Relaxed point defects in Sc2MgSe4 (Fd-3m)

Each is one defect in a periodic cell, named by the atoms that it adds and removes. Nearby atoms may have rearranged, and its site needn't be the most stable one. Unless it was free, the lattice is the bulk crystal's, which may come from another functional.

One Se vacancy (Mg8Sc16Se31, charge +2), relaxed in r2SCAN+rVV10:
55
Lattice="0 11.1349 0 -11.1349 0 0 0 0 11.1349" pbc="T T T"
Sc -11.111 0.025 0.02
Se -2.88 5.663 0.047
Se -5.473 8.258 0.048
Sc -2.752 8.384 0.032
Se -8.388 0.164 0.158
Se -10.974 2.748 0.158
Mg -4.3 1.334 1.332
Mg -9.803 6.837 1.333
Se -10.97 0.167 2.745
Se -5.551 5.586 2.657
Sc -2.866 5.603 2.738
Sc -5.533 8.271 2.739
Se -2.852 8.284 2.725
Sc -0.371 2.785 2.782
Sc -8.35 10.765 2.782
Se -2.914 2.863 2.857
Se -0.147 5.427 2.863
Se -8.273 8.222 2.857
Se -5.708 10.991 2.864
Mg -1.353 9.784 4.167
Mg -5.916 5.22 5.225
Se -0.152 2.864 5.428
Se -8.272 10.986 5.429
Se -2.867 5.476 5.473
Se -5.66 8.27 5.474
Se -5.559 2.655 5.582
Sc -2.87 2.742 5.599
Se -8.481 5.579 5.582
Sc -0.06 5.567 5.565
Sc -8.394 8.268 5.598
Sc -5.569 11.076 5.565
Se -2.881 0.052 5.657
Se -11.085 8.256 5.656
Mg -9.799 1.338 6.835
Mg -4.052 7.084 7.084
Se -8.276 2.862 8.229
Se -5.475 0.05 8.254
Sc -5.535 2.738 8.27
Se -2.855 2.728 8.282
Se -5.665 5.473 8.261
Sc -8.4 5.603 8.27
Se -11.088 5.662 8.253
Se -8.409 8.283 8.281
Sc -2.754 0.038 8.377
Sc -11.1 8.383 8.377
Se -2.634 8.503 8.496
Se -0.044 11.094 8.461
Mg -1.355 4.17 9.78
Mg -6.967 9.782 9.78
Sc -8.349 2.789 10.776
Se -5.705 2.868 10.987
Se -8.27 5.434 10.987
Sc -5.567 5.571 11.074
Se -0.04 8.468 11.09
Se -2.669 11.097 11.091

One interstitial Se atom (Mg8Sc16Se33, charge -2), loosely relaxed in r2SCAN+rVV10:
57
Lattice="0 11.1349 0 -11.1349 0 0 0 0 11.1349" pbc="T T T"
Se -8.464 0.104 0.025
Sc -5.589 5.569 0.016
Se -5.529 8.247 0.032
Se -11.092 2.696 0.09
Se -2.883 5.636 0.055
Sc -0.236 11.114 0.291
Mg -4.11 1.452 1.329
Mg -9.758 6.978 1.436
Se -1.94 0.563 2.223
Se -2.84 8.317 2.635
Sc -8.021 0.112 2.671
Se -8.464 2.76 2.681
Se -5.487 5.701 2.695
Sc -0.235 2.496 2.806
Sc -2.709 5.708 2.797
Se -8.162 8.424 2.817
Sc -5.514 8.358 2.758
Se -0.047 5.403 2.85
Se -10.45 10.98 2.944
Se -5.446 11.04 2.88
Se -3.012 3.206 3.001
Mg -1.348 9.886 4.036
Mg -6.966 4.198 4.123
Se -0.114 2.864 5.507
Sc -11.096 5.592 5.525
Se -2.644 5.606 5.525
Sc -8.334 8.417 5.504
Se -5.626 8.45 5.471
Se -8.162 11.102 5.497
Sc -5.515 0.027 5.562
Se -2.839 0.153 5.606
Sc -2.82 2.908 5.59
Se -8.402 5.686 5.631
Se -11.04 8.313 5.605
Se -5.53 2.753 5.674
Mg -9.759 1.348 6.942
Mg -4.211 6.965 6.954
Se -5.487 0.09 8.219
Se -8.401 8.286 8.235
Sc -2.713 11.118 8.212
Se -2.883 2.727 8.285
Sc -8.353 5.581 8.338
Se -11.035 5.666 8.255
Sc -11.095 8.396 8.326
Se -2.644 8.394 8.314
Sc -5.588 2.769 8.352
Se -8.298 2.88 8.411
Se -5.655 5.485 8.434
Se -0.051 11.069 8.515
Mg -1.379 4.187 9.732
Mg -6.967 9.796 9.722
Se -3.005 10.92 10.713
Se -8.298 5.509 11.039
Sc -2.82 8.331 11.014
Sc -8.408 2.787 11.133
Se -5.683 2.868 11.053
Se -0.114 8.414 11.056

One interstitial Se atom (Mg8Sc16Se33, charge -1, atomic moments summing to 0.7 μB), relaxed in r2SCAN+rVV10:
57
Lattice="0 11.1349 0 -11.1349 0 0 0 0 11.1349" pbc="T T T"
Se -8.472 0.104 0.038
Sc -5.591 5.582 0.001
Se -2.883 5.661 0.045
Se -5.526 8.269 0.039
Se -11.079 2.703 0.083
Sc -0.163 11.124 0.202
Mg -4.137 1.461 1.321
Mg -9.751 6.98 1.427
Se -1.73 0.535 2.263
Se -2.847 8.323 2.628
Sc -8.053 0.095 2.687
Se -8.47 2.745 2.682
Se -5.492 5.702 2.688
Sc -0.159 2.586 2.798
Sc -2.728 5.699 2.771
Se -8.175 8.437 2.825
Sc -5.523 8.357 2.756
Se -2.977 3.155 2.919
Se -0.059 5.426 2.852
Se -5.466 11.061 2.859
Se -10.532 10.895 3.016
Mg -6.97 4.202 4.122
Mg -1.4 9.742 4.18
Se -0.122 2.849 5.492
Sc -11.103 5.567 5.539
Se -2.662 5.585 5.49
Sc -8.32 8.396 5.523
Se -5.616 8.455 5.465
Se -8.178 11.093 5.481
Sc -5.525 0.029 5.564
Se -2.848 0.158 5.6
Sc -2.831 2.895 5.569
Se -8.41 5.677 5.63
Se -11.027 8.271 5.647
Se -5.528 2.746 5.652
Mg -9.751 1.357 6.941
Mg -4.202 6.964 6.954
Sc -2.731 0.01 8.222
Se -5.494 0.098 8.22
Se -8.41 8.288 8.243
Se -2.884 2.739 8.26
Sc -5.592 2.784 8.339
Sc -8.358 5.583 8.336
Se -11.045 5.661 8.259
Se -2.663 8.429 8.333
Se -8.296 2.883 8.407
Se -5.661 5.493 8.426
Sc -11.103 8.383 8.352
Se -0.061 11.069 8.493
Mg -1.389 4.189 9.729
Mg -6.972 9.797 9.719
Se -2.971 11 10.765
Se -5.688 2.883 11.038
Se -8.295 5.512 11.037
Sc -2.83 8.351 11.025
Sc -8.399 2.799 11.12
Se -0.122 8.429 11.07

One interstitial Sc atom (Mg8Sc17Se32, charge +3), relaxed in r2SCAN+rVV10:
57
Lattice="0 11.1349 0 -11.1349 0 0 0 0 11.1349" pbc="T T T"
Sc -2.74 2.739 -0.001
Se -0.035 2.763 0.009
Se -2.806 5.516 0.032
Sc -5.596 5.596 -0.001
Sc -2.776 8.324 0.007
Sc -11.092 11.093 -0.001
Se -8.435 0.102 0.104
Se -5.454 8.255 0.106
Mg -9.736 6.955 1.355
Mg -4.496 1.138 1.68
Se -11.129 0.099 2.675
Se -8.429 2.669 2.67
Se -2.751 2.795 2.739
Se -5.455 5.549 2.678
Se -2.882 8.248 2.682
Sc -11.087 2.776 2.814
Se -0.1 5.451 2.776
Sc -2.778 5.591 2.822
Sc -5.614 8.215 2.839
Sc -8.46 11.072 2.837
Se -8.304 8.382 2.862
Se -5.808 10.862 3.041
Mg -6.958 4.132 4.179
Mg -1.422 9.738 4.174
Sc -11.073 5.614 5.444
Se -0.096 2.881 5.47
Se -2.67 5.448 5.482
Se -5.644 8.383 5.529
Se -8.305 11.05 5.528
Sc -2.77 2.769 5.568
Se -8.383 5.643 5.604
Se -11.051 8.304 5.604
Sc -8.348 8.346 5.566
Se -2.882 0.095 5.663
Se -5.449 2.669 5.651
Sc -5.615 11.072 5.69
Mg -9.738 1.421 6.959
Mg -4.133 6.958 6.953
Se -10.863 5.809 8.093
Sc -5.592 2.777 8.311
Sc -8.217 5.615 8.294
Se -8.383 8.305 8.27
Sc -11.073 8.46 8.295
Sc -2.777 11.087 8.32
Se -5.453 0.099 8.358
Se -2.795 2.75 8.394
Se -8.249 2.883 8.451
Se -5.55 5.455 8.455
Se -2.671 8.429 8.464
Se -0.101 11.129 8.458
Mg -1.139 4.494 9.452
Mg -6.956 9.735 9.778
Se -8.254 5.455 11.027
Se -0.102 8.436 11.029
Se -2.763 0.034 11.124
Sc -8.328 2.777 11.127
Se -5.517 2.807 11.101

One interstitial Sc atom (Mg8Sc17Se32, charge +2, atomic moments summing to 0.7 μB), relaxed in r2SCAN+rVV10:
57
Lattice="0 11.1349 0 -11.1349 0 0 0 0 11.1349" pbc="T T T"
Se -11.128 2.748 0.025
Sc -2.771 2.77 -0.001
Se -2.809 5.562 0.033
Sc -2.776 8.343 0.003
Se -8.439 0.09 0.101
Se -5.463 8.248 0.104
Mg -9.731 6.956 1.353
Mg -4.433 1.148 1.642
Se -11.119 0.089 2.686
Se -8.436 2.672 2.683
Se -5.463 5.563 2.686
Se -2.879 8.246 2.69
Sc -11.111 2.776 2.795
Se -2.745 2.805 2.782
Se -0.09 5.462 2.788
Sc -2.776 5.573 2.8
Sc -5.603 8.233 2.828
Sc -8.448 11.083 2.825
Se -8.298 8.388 2.863
Se -5.788 10.892 3.015
Mg -6.957 4.129 4.181
Mg -1.422 9.732 4.179
Se -0.088 2.879 5.469
Se -2.671 5.459 5.474
Sc -11.083 5.602 5.459
Se -5.643 8.387 5.523
Se -8.298 11.047 5.521
Sc -2.773 2.772 5.566
Se -8.388 5.643 5.61
Se -11.048 8.297 5.611
Sc -8.346 8.345 5.566
Se -2.88 0.087 5.664
Se -5.46 2.67 5.659
Sc -5.603 11.082 5.674
Mg -9.732 1.421 6.954
Mg -4.13 6.957 6.952
Se -10.893 5.788 8.119
Se -5.463 0.09 8.345
Sc -5.575 2.776 8.333
Sc -8.234 5.603 8.306
Se -8.389 8.299 8.269
Sc -11.085 8.448 8.308
Sc -2.776 11.11 8.339
Se -2.806 2.744 8.35
Se -8.247 2.88 8.444
Se -5.564 5.463 8.446
Se -0.09 11.119 8.447
Se -2.673 8.435 8.45
Mg -1.149 4.432 9.491
Mg -6.957 9.731 9.78
Se -8.249 5.463 11.029
Se -0.09 8.439 11.032
Sc -8.344 2.776 11.13
Se -5.562 2.809 11.101
Sc -5.576 5.576 11.134
Sc -11.115 11.113 11.133
Se -2.749 11.128 11.108

Se in place of one Mg atom (Mg7Sc16Se33, charge -2), relaxed in r2SCAN+rVV10:
56
Lattice="0 11.1349 0 -11.1349 0 0 0 0 11.1349" pbc="T T T"
Se -8.441 0.079 0.044
Se -11.048 2.729 0.048
Sc -8.3 2.799 0.064
Sc -5.588 5.516 0.073
Se -2.866 5.651 0.052
Se -5.517 8.264 0.052
Mg -4.24 1.457 1.392
Mg -9.757 6.972 1.412
Se -11.025 0.106 2.682
Sc -8.303 0.088 2.736
Se -8.359 2.72 2.689
Sc -10.989 2.832 2.725
Sc -2.868 5.522 2.746
Se -5.499 5.589 2.686
Sc -5.612 8.215 2.736
Se -2.889 8.242 2.684
Se -2.573 2.828 2.792
Se -5.612 10.933 2.795
Se -0.122 5.53 2.863
Se -8.315 8.478 2.86
Mg -1.387 9.738 4.069
Se -5.09 2.31 5.271
Sc -2.546 2.722 5.528
Se -11.054 2.919 5.458
Se -2.751 5.422 5.472
Se -5.701 8.286 5.463
Sc -5.51 10.907 5.534
Se -8.206 11.111 5.468
Se -6.739 3.98 5.606
Sc -0.071 5.637 5.574
Sc -8.424 8.431 5.571
Se -8.618 5.839 5.699
Se -11.125 8.34 5.659
Se -2.781 11.13 5.651
Mg -9.671 1.418 6.966
Mg -4.216 6.872 6.961
Sc -5.736 2.944 7.899
Se -5.532 0.14 8.203
Se -2.923 2.743 8.2
Sc -8.408 5.624 8.344
Se 0 5.702 8.294
Se -8.491 8.351 8.293
Sc -2.838 0.048 8.356
Sc -0.051 8.395 8.366
Se -2.762 8.459 8.413
Se -0.116 11.106 8.417
Se -8.381 2.912 8.525
Se -5.701 5.593 8.535
Mg -1.441 4.148 9.714
Mg -6.934 9.782 9.713
Se -5.628 2.848 10.906
Sc -0.009 0.038 11.123
Se -8.306 5.515 11.07
Sc -2.828 8.354 11.121
Se -0.114 8.462 11.061
Se -2.728 11.075 11.052

Se in place of one Mg atom (Mg7Sc16Se33, charge -1, atomic moments summing to 0.7 μB), relaxed in r2SCAN+rVV10:
56
Lattice="0 11.1349 0 -11.1349 0 0 0 0 11.1349" pbc="T T T"
Se -8.432 0.09 0.027
Se -11.041 2.731 0.034
Sc -2.812 8.363 0.003
Sc -8.309 2.799 0.06
Sc -5.584 5.533 0.073
Se -2.873 5.658 0.055
Se -5.507 8.262 0.052
Mg -4.228 1.441 1.388
Mg -9.757 6.965 1.405
Se -11.026 0.111 2.676
Sc -8.309 0.079 2.721
Se -8.367 2.724 2.664
Sc -11.002 2.829 2.717
Sc -2.88 5.526 2.746
Se -5.529 5.562 2.709
Sc -5.616 8.209 2.731
Se -2.896 8.241 2.696
Se -2.607 2.829 2.816
Se -5.613 10.936 2.796
Se -0.136 5.527 2.851
Se -8.313 8.474 2.85
Mg -1.392 9.752 4.073
Se -5.156 2.366 5.299
Sc -2.546 2.757 5.534
Se -11.07 2.921 5.453
Se -2.759 5.437 5.477
Se -5.693 8.287 5.463
Sc -5.509 10.898 5.513
Se -8.204 11.107 5.454
Se -2.8 0.04 5.641
Sc -0.078 5.644 5.55
Se -8.585 5.822 5.646
Se -11.109 8.337 5.647
Sc -8.409 8.444 5.551
Se -7.031 3.716 5.734
Mg -9.688 1.396 6.949
Mg -4.17 6.927 6.984
Sc -5.64 2.924 8.055
Se -5.514 0.138 8.198
Se -2.887 2.751 8.211
Se -11.11 5.71 8.269
Se -8.472 8.354 8.271
Sc -2.822 0.049 8.356
Sc -8.397 5.657 8.352
Sc -0.036 8.405 8.362
Se -2.739 8.474 8.426
Se -0.108 11.106 8.414
Se -8.355 2.914 8.48
Se -5.682 5.585 8.499
Mg -1.414 4.183 9.722
Mg -6.921 9.784 9.713
Se -5.623 2.851 10.905
Se -2.718 11.08 11.05
Sc -0.003 0.034 11.121
Se -8.297 5.516 11.05
Se -0.103 8.463 11.055

Se in place of one Sc atom (Mg8Sc15Se33, charge -1), relaxed in r2SCAN+rVV10:
56
Lattice="0 11.1349 0 -11.1349 0 0 0 0 11.1349" pbc="T T T"
Se -8.396 0.071 0.111
Se -11.064 2.74 0.11
Se -2.882 5.655 0.079
Se -5.48 8.253 0.079
Sc -2.754 8.38 0.087
Se -0.734 10.401 0.798
Mg -4.231 1.461 1.42
Mg -9.674 6.905 1.419
Sc -8.258 0.041 2.697
Se -8.395 2.74 2.681
Sc -11.094 2.877 2.697
Se -5.508 5.628 2.697
Sc -2.81 5.541 2.771
Se -2.908 8.227 2.772
Sc -5.593 8.325 2.77
Se -2.68 2.86 2.856
Se -0.1 5.544 2.888
Se -8.274 8.455 2.856
Se -5.591 11.036 2.889
Se -10.957 0.179 3.037
Mg -6.962 4.173 4.201
Mg -1.416 9.719 4.201
Se -0.061 2.889 5.471
Se -2.705 5.503 5.484
Se -5.632 8.43 5.484
Se -8.246 11.075 5.471
Sc -5.578 0.009 5.584
Se -2.884 0.113 5.577
Se -5.471 2.712 5.646
Sc -2.761 2.821 5.57
Sc -11.126 5.556 5.582
Se -8.423 5.664 5.645
Se -11.023 8.25 5.576
Sc -8.315 8.374 5.569
Mg -9.775 1.359 6.959
Mg -4.159 6.977 6.986
Sc -2.675 0.013 8.213
Se -2.842 2.736 8.25
Se -8.399 8.293 8.249
Sc -11.122 8.46 8.213
Se -5.437 0.079 8.275
Se -11.056 5.698 8.273
Sc -5.558 2.777 8.356
Se -8.266 2.87 8.388
Se -5.648 5.487 8.417
Sc -8.359 5.578 8.355
Se -2.689 8.447 8.435
Se -0.082 11.053 8.406
Mg -1.345 4.181 9.776
Mg -6.954 9.79 9.776
Se -0.054 8.171 10.903
Se -2.964 11.081 10.904
Se -5.662 2.88 11.035
Se -8.256 5.474 11.035
Sc -8.439 2.696 11.097
Sc -5.573 5.563 11.114

Se in place of one Sc atom (Mg8Sc15Se33, charge -3), relaxed in r2SCAN+rVV10:
56
Lattice="0 11.1349 0 -11.1349 0 0 0 0 11.1349" pbc="T T T"
Se -11.028 2.857 0.021
Se -2.918 5.621 0.019
Se -5.5 8.222 0.027
Se -8.419 0.057 0.111
Mg -4.172 1.401 1.338
Mg -9.802 6.913 1.326
Se -0.998 0.062 1.824
Sc -0.098 2.524 2.637
Se -8.42 2.713 2.637
Sc -8.138 0.019 2.681
Sc -2.757 5.547 2.717
Se -5.508 5.603 2.662
Se -2.903 8.189 2.664
Sc -5.575 8.281 2.718
Se -0.092 5.408 2.82
Se -8.26 8.405 2.819
Se -2.818 2.919 2.873
Se -5.504 11 2.879
Se -10.528 0.139 3.707
Mg -1.448 9.77 4.024
Mg -6.98 4.143 4.14
Se -2.719 5.533 5.44
Se -5.634 8.397 5.44
Se -0.103 2.962 5.461
Sc -0.002 5.617 5.49
Sc -8.36 8.372 5.535
Se -2.803 0.116 5.624
Se -5.481 2.697 5.621
Sc -2.765 2.833 5.557
Se -8.418 5.661 5.599
Se -11.067 8.274 5.593
Se -8.093 11.063 5.571
Sc -5.459 11.11 5.569
Mg -9.834 1.337 6.85
Mg -4.183 6.959 6.947
Se -11.057 5.677 8.18
Se -8.389 8.26 8.238
Sc -2.635 0.034 8.325
Se -5.431 0.054 8.25
Sc -5.59 2.74 8.332
Se -2.872 2.747 8.252
Se -8.288 2.838 8.34
Sc -8.387 5.549 8.322
Se -5.667 5.46 8.374
Sc -11.112 8.434 8.365
Se -2.694 8.439 8.362
Se -0.042 11.06 8.411
Mg -1.347 4.23 9.71
Mg -6.968 9.795 9.766
Se -2.936 11.011 10.94
Se -5.677 2.859 11.009
Se -8.261 5.476 10.999
Se -0.117 8.288 10.973
Sc -8.452 2.699 11.073
Sc -5.6 5.542 11.086
Sc -2.722 8.349 11.072

Se in place of one Sc atom (Mg8Sc15Se33, charge -2, atomic moments summing to 0.6 μB), relaxed in r2SCAN+rVV10:
56
Lattice="0 11.1349 0 -11.1349 0 0 0 0 11.1349" pbc="T T T"
Se -11.01 2.809 0.006
Se -2.896 5.61 0.028
Se -5.48 8.24 0.042
Se -8.426 0.061 0.093
Mg -4.229 1.429 1.339
Mg -9.794 6.938 1.329
Se -1.29 0.182 1.849
Sc -8.096 0.016 2.643
Sc -0.069 2.6 2.605
Se -8.42 2.707 2.64
Se -5.49 5.602 2.666
Sc -2.748 5.555 2.729
Se -2.888 8.194 2.669
Sc -5.57 8.275 2.736
Se -0.074 5.408 2.823
Se -8.252 8.41 2.824
Se -2.813 2.915 2.86
Se -5.485 10.995 2.886
Se -10.611 0.064 3.474
Mg -6.978 4.15 4.141
Mg -1.439 9.674 4.128
Se -0.083 2.898 5.426
Se -2.701 5.512 5.45
Sc -11.119 5.574 5.513
Sc -8.351 8.36 5.541
Se -5.632 8.406 5.454
Se -8.17 11.064 5.492
Se -2.833 0.102 5.594
Se -5.476 2.696 5.614
Sc -2.761 2.822 5.554
Se -8.412 5.651 5.615
Se -11.048 8.249 5.636
Sc -5.505 11.116 5.58
Mg -9.794 1.36 6.897
Mg -4.169 6.957 6.949
Se -2.855 2.733 8.236
Se -11.043 5.676 8.211
Se -8.382 8.272 8.248
Sc -2.63 0.021 8.268
Se -5.424 0.061 8.261
Sc -5.573 2.755 8.318
Sc -8.369 5.56 8.336
Se -8.269 2.85 8.35
Se -5.651 5.469 8.384
Sc -11.093 8.431 8.415
Se -2.674 8.432 8.377
Se -0.051 11.056 8.397
Mg -1.342 4.206 9.705
Mg -6.958 9.79 9.767
Se -2.965 11.013 10.92
Se -5.666 2.879 10.996
Se -8.265 5.48 11.017
Sc -8.415 2.702 11.074
Sc -5.595 5.558 11.09
Sc -2.724 8.307 11.076
Se -0.111 8.419 11.056

Mg in place of one Se atom (Mg9Sc16Se31, charge +2), loosely relaxed in r2SCAN+rVV10:
56
Lattice="0 11.1349 0 -11.1349 0 0 0 0 11.1349" pbc="T T T"
Se -2.901 5.642 0.019
Se -5.493 8.231 0.019
Sc -2.767 8.369 0.015
Se -8.418 0.103 0.094
Se -11.031 2.716 0.092
Mg -4.254 1.35 1.345
Mg -9.788 6.885 1.344
Se -11.039 0.093 2.709
Se -5.617 5.517 2.678
Sc -2.859 5.534 2.699
Se -2.902 8.228 2.698
Sc -5.595 8.273 2.7
Se -2.77 2.838 2.809
Sc -0.125 2.752 2.757
Se -0.137 5.443 2.848
Se -8.295 8.366 2.811
Sc -8.379 11.01 2.76
Se -5.691 10.993 2.846
Mg -7.849 3.348 3.528
Mg -1.406 9.729 4.135
Mg -5.781 5.343 5.327
Se -0.15 2.849 5.444
Se -5.67 8.25 5.45
Se -8.287 10.985 5.444
Se -5.648 2.69 5.489
Sc -2.868 2.718 5.514
Se -8.444 5.482 5.485
Se -2.887 5.464 5.45
Sc -0.08 5.548 5.538
Sc -8.415 8.267 5.518
Sc -5.588 11.063 5.535
Se -2.904 0.039 5.628
Se -11.095 8.231 5.628
Mg -9.795 1.341 6.886
Mg -4.046 7.093 7.096
Se -5.499 0.031 8.219
Se -2.92 2.719 8.205
Se -5.682 5.453 8.232
Se -11.103 5.636 8.222
Se -8.415 8.215 8.209
Sc -5.609 2.71 8.267
Sc -8.424 5.525 8.271
Sc -2.775 0.035 8.356
Se -8.316 2.82 8.368
Sc -11.1 8.361 8.355
Se -0.072 11.063 8.431
Se -2.634 8.5 8.478
Mg -1.403 4.132 9.724
Mg -6.999 9.733 9.726
Sc -8.366 2.767 11.015
Se -5.685 2.854 10.977
Se -8.28 5.449 10.982
Sc -11.129 0.006 11.133
Sc -5.584 5.548 11.069
Se -0.061 8.436 11.057
Se -2.7 11.075 11.059

Mg in place of one Se atom (Mg9Sc16Se31, charge +4), relaxed in r2SCAN+rVV10:
56
Lattice="0 11.1349 0 -11.1349 0 0 0 0 11.1349" pbc="T T T"
Se -2.912 5.629 0.02
Se -5.506 8.224 0.02
Sc -2.784 8.351 0.026
Se -8.431 0.133 0.09
Se -11.003 2.704 0.092
Sc -0.037 11.099 0.062
Mg -4.322 1.335 1.319
Mg -9.802 6.812 1.32
Se -5.575 5.561 2.633
Se -10.978 0.159 2.747
Sc -0.375 2.769 2.681
Sc -2.876 5.589 2.694
Sc -5.547 8.26 2.694
Se -2.877 8.258 2.715
Sc -8.366 10.757 2.681
Se -0.154 5.404 2.837
Se -5.73 10.982 2.837
Se -2.91 2.845 2.86
Se -8.29 8.223 2.859
Mg -1.38 9.755 4.125
Mg -5.745 5.389 5.21
Se -8.266 0.062 5.356
Se -11.077 2.867 5.357
Se -5.567 2.716 5.508
Mg -8.17 2.971 5.521
Se -2.853 5.474 5.465
Se -8.419 5.573 5.508
Sc -0.098 5.623 5.517
Se -5.662 8.283 5.466
Sc -5.512 11.038 5.517
Se -2.852 0.075 5.648
Sc -2.807 2.741 5.568
Se -11.06 8.283 5.648
Sc -8.394 8.333 5.564
Mg -10.031 1.103 6.923
Mg -4.059 7.076 7.122
Se -8.337 2.797 8.129
Se -5.525 0.052 8.191
Se -2.85 2.707 8.23
Se -5.697 5.439 8.218
Se -11.084 5.613 8.191
Se -8.429 8.285 8.227
Sc -5.507 2.729 8.281
Sc -8.407 5.628 8.282
Sc -2.829 0.002 8.401
Sc 0.001 8.308 8.402
Se -2.653 8.484 8.496
Se -0.154 10.983 8.545
Mg -6.966 9.756 9.749
Mg -1.378 4.169 9.75
Sc -8.393 2.743 10.715
Se -5.753 2.836 10.95
Se -8.299 5.383 10.951
Sc -5.587 5.549 11.068
Se -0.07 8.414 11.1
Se -2.722 11.065 11.1

Mg in place of one Se atom (Mg9Sc16Se31, charge +3, atomic moments summing to 0.3 μB), relaxed in r2SCAN+rVV10:
56
Lattice="0 11.1349 0 -11.1349 0 0 0 0 11.1349" pbc="T T T"
Se -2.915 5.634 0.034
Se -5.502 8.22 0.034
Sc -2.772 8.363 0.031
Se -8.418 0.109 0.102
Se -11.027 2.718 0.103
Mg -4.288 1.311 1.308
Mg -9.825 6.846 1.308
Se -11.023 0.113 2.713
Sc -0.286 2.747 2.744
Se -5.646 5.489 2.71
Sc -2.867 5.543 2.708
Se -2.914 8.222 2.718
Sc -5.593 8.268 2.708
Sc -8.389 10.847 2.744
Se -2.87 2.836 2.819
Se -0.157 5.415 2.843
Se -8.3 8.264 2.818
Se -5.72 10.978 2.842
Mg -7.48 3.653 3.664
Mg -1.399 9.737 4.142
Se -0.162 2.846 5.412
Mg -5.7 5.433 5.425
Se -8.29 10.974 5.412
Se -5.65 2.711 5.484
Sc -2.869 2.72 5.534
Se -8.425 5.486 5.485
Se -2.888 5.474 5.464
Sc -0.093 5.543 5.537
Se -5.662 8.247 5.464
Sc -8.415 8.266 5.532
Sc -5.593 11.042 5.536
Se -2.915 0.045 5.625
Se -11.09 8.221 5.626
Mg -9.823 1.313 6.842
Mg -4.012 7.125 7.13
Se -5.501 0.039 8.214
Se -2.922 2.729 8.213
Se -5.67 5.466 8.24
Se -11.096 5.635 8.214
Se -8.407 8.214 8.212
Sc -5.6 2.711 8.267
Se -8.309 2.826 8.266
Sc -8.424 5.536 8.268
Sc -2.772 0.044 8.355
Sc -11.092 8.364 8.355
Se -0.07 11.066 8.432
Se -2.616 8.52 8.505
Mg -1.4 4.145 9.73
Mg -6.99 9.736 9.73
Sc -8.387 2.75 10.855
Se -5.718 2.847 10.973
Se -8.287 5.418 10.974
Sc -5.593 5.542 11.04
Se -0.067 8.439 11.061
Se -2.697 11.069 11.06
Sc -0.002 11.134 11.127

Mg in place of one Sc atom (Mg9Sc15Se32, charge -1), relaxed in r2SCAN+rVV10:
56
Lattice="0 11.1349 0 -11.1349 0 0 0 0 11.1349" pbc="T T T"
Mg -11.133 0.002 -0.001
Sc -8.375 2.759 0.001
Se -8.427 0.084 0.083
Se -11.051 2.706 0.081
Se -2.868 5.651 0.077
Se -5.479 8.266 0.077
Mg -4.166 1.369 1.366
Mg -9.762 6.966 1.37
Se -11.045 0.086 2.708
Se -8.42 2.711 2.713
Se -5.48 5.653 2.704
Se -2.859 8.272 2.711
Sc -8.372 0 2.757
Sc -11.133 2.76 2.756
Sc -2.773 5.566 2.776
Sc -5.565 8.361 2.775
Se -2.712 2.862 2.86
Se -0.075 5.484 2.868
Se -8.27 8.422 2.859
Se -5.647 11.059 2.868
Mg -6.954 4.181 4.176
Mg -1.368 9.767 4.167
Se -0.077 2.87 5.483
Se -2.705 5.487 5.485
Se -5.645 8.43 5.484
Se -8.264 11.057 5.483
Sc -5.567 0 5.566
Se -2.868 0.079 5.649
Se -5.486 2.706 5.648
Sc -2.777 2.779 5.567
Se -8.428 5.648 5.649
Sc 0.001 5.568 5.565
Se -11.053 8.266 5.648
Sc -8.354 8.357 5.565
Mg -9.763 1.372 6.964
Mg -4.178 6.955 6.956
Se -5.482 0.077 8.264
Se -2.861 2.714 8.273
Se -11.056 5.652 8.263
Se -8.418 8.274 8.271
Sc -2.757 0 8.375
Sc -5.566 2.776 8.356
Se -8.271 2.863 8.421
Se -5.649 5.483 8.427
Sc -8.357 5.569 8.358
Sc -11.132 8.379 8.374
Se -2.711 8.422 8.42
Se -0.083 11.053 8.424
Mg -1.369 4.168 9.761
Mg -6.964 9.764 9.765
Se -2.703 11.052 11.049
Se -5.647 2.871 11.055
Se -8.262 5.487 11.056
Sc -5.566 5.569 11.132
Sc -2.75 8.378 11.133
Se -0.076 8.429 11.05

Sc in place of one Se atom (Mg8Sc17Se31, charge +1), relaxed in r2SCAN+rVV10:
56
Lattice="0 11.1349 0 -11.1349 0 0 0 0 11.1349" pbc="T T T"
Sc -2.801 8.335 0.014
Se -8.448 0.097 0.111
Se -11.038 2.688 0.113
Se -2.857 5.631 0.095
Se -5.503 8.277 0.096
Sc -0.032 11.105 0.106
Mg -4.183 1.391 1.388
Mg -9.747 6.954 1.387
Mg -7.356 3.806 2.556
Se -5.506 5.628 2.714
Se -2.873 8.261 2.73
Se -11.004 0.13 2.777
Sc -0.062 2.811 2.782
Sc -2.8 5.562 2.796
Sc -5.57 8.332 2.798
Sc -8.323 11.068 2.779
Se -2.692 2.854 2.882
Se -0.056 5.474 2.868
Se -8.279 8.44 2.881
Se -5.661 11.077 2.868
Mg -1.397 9.74 4.181
Se -8.26 0.088 5.473
Se -5.517 2.78 5.534
Se -11.044 2.877 5.475
Sc -8.171 2.963 5.528
Se -2.658 5.489 5.501
Se -8.355 5.615 5.531
Se -5.645 8.478 5.502
Sc -5.515 0.039 5.571
Sc -2.806 2.81 5.599
Sc -11.096 5.621 5.572
Sc -8.325 8.329 5.6
Se -2.829 0.112 5.675
Se -11.025 8.309 5.675
Mg -4.183 6.951 6.934
Mg -10.009 1.126 7.029
Se -8.314 2.822 8.212
Se -5.54 0.111 8.271
Se -2.858 2.703 8.283
Sc -5.548 2.821 8.313
Se -11.025 5.597 8.272
Sc -8.315 5.589 8.311
Se -8.435 8.28 8.285
Se -5.639 5.496 8.431
Sc -0.024 8.273 8.39
Se -2.73 8.407 8.444
Sc -2.865 11.113 8.39
Se -0.181 10.958 8.573
Mg -1.386 4.169 9.764
Mg -6.964 9.75 9.765
Sc -8.406 2.728 10.834
Se -5.712 2.854 11.091
Se -8.281 5.424 11.093
Sc -5.541 5.593 11.13
Se -0.096 8.412 11.096
Se -2.725 11.04 11.096
